Relaxed surfaces of SiNi2GaAl (P3m1)

Miller indices refer to the conventional cell with roughly a = 3.9 Å, c = 4.9 Å. A slab's termination, or an adsorbate's site, needn't be the most stable one. Unless it was free, the lattice is the bulk crystal's, which may come from another functional.

A (01-11) slab (3 Al, 3 Ga, 6 Ni and 3 Si atoms), relaxed in r2SCAN with the first 8 atoms held:
15
Lattice="3.9047 0 0 -1.9524 5.9507 0 0 0 21.2638" pbc="T T F"
Ga 1.952 3.424 5.905
Ni 0 4.811 6.166
Si 0 0.068 6.537
Ni 1.952 1.23 7.112
Al 0 2.688 7.408
Ga 0 5.149 8.523
Ni 0 0.714 8.845
Si 1.952 1.95 9.362
Ni 0 3.114 9.893
Al 1.952 4.625 10.222
Ga 0 1.136 11.354
Ni 1.953 2.62 11.643
Si 0 3.814 12.186
Ni 1.953 4.988 12.565
Al 1.953 0.428 12.864

A (01-11) slab with H added as an adsorbate (6 Al, 6 Ga, 1 H, 12 Ni and 6 Si atoms), relaxed in r2SCAN with the first 16 atoms held:
31
Lattice="1.9524 5.9507 0 -7.8095 0 0 0 0 21.2638" pbc="T T F"
Ga -5.857 3.424 5.905
Ga -1.952 3.424 5.905
Ni -3.905 4.811 6.166
Ni 0 4.811 6.166
Si -3.905 0.068 6.537
Si 0 0.068 6.537
Ni -5.857 1.23 7.112
Ni -1.952 1.23 7.112
Al -3.905 2.688 7.408
Al 0 2.688 7.408
Ga -3.905 5.149 8.523
Ga 0 5.149 8.523
Ni -3.905 0.714 8.845
Ni 0 0.714 8.845
Si -5.857 1.95 9.362
Si -1.952 1.95 9.362
Ni -3.896 3.124 9.887
Ni -0.004 3.105 9.902
Al -5.851 4.611 10.201
Al -1.95 4.637 10.281
Ga -3.887 1.143 11.314
Ga -0.021 1.134 11.352
Ni -5.852 2.611 11.646
Ni -1.952 2.616 11.668
Si -3.899 3.822 12.189
Si 0.006 3.814 12.173
Ni -5.864 4.989 12.521
Ni -1.966 5.036 12.693
Al -5.87 0.426 12.81
Al -1.969 0.411 12.916
H -1.368 5.831 13.972

A (01-11) slab with H added as an adsorbate (6 Al, 6 Ga, 1 H, 12 Ni and 6 Si atoms), relaxed in r2SCAN with the first 16 atoms held:
31
Lattice="1.9524 5.9507 0 -7.8095 0 0 0 0 21.2638" pbc="T T F"
Ga -5.857 3.424 5.905
Ga -1.952 3.424 5.905
Ni -3.905 4.811 6.166
Ni 0 4.811 6.166
Si -3.905 0.068 6.537
Si 0 0.068 6.537
Ni -5.857 1.23 7.112
Ni -1.952 1.23 7.112
Al -3.905 2.688 7.408
Al 0 2.688 7.408
Ga -3.905 5.149 8.523
Ga 0 5.149 8.523
Ni -3.905 0.714 8.845
Ni 0 0.714 8.845
Si -5.857 1.95 9.362
Si -1.952 1.95 9.362
Ni -3.9 3.118 9.898
Ni -0.003 3.105 9.889
Al -5.861 4.629 10.192
Al -1.943 4.62 10.199
Ga -3.986 1.137 11.396
Ga 0.08 1.134 11.389
Ni -5.855 2.648 11.595
Ni -1.957 2.603 11.615
Si -0.001 3.785 12.197
Si -3.903 3.851 12.183
Ni -5.874 4.967 12.508
Ni -1.935 4.957 12.511
Al -1.952 0.406 12.754
Al -5.859 0.47 13.117
H -5.858 0.845 14.661
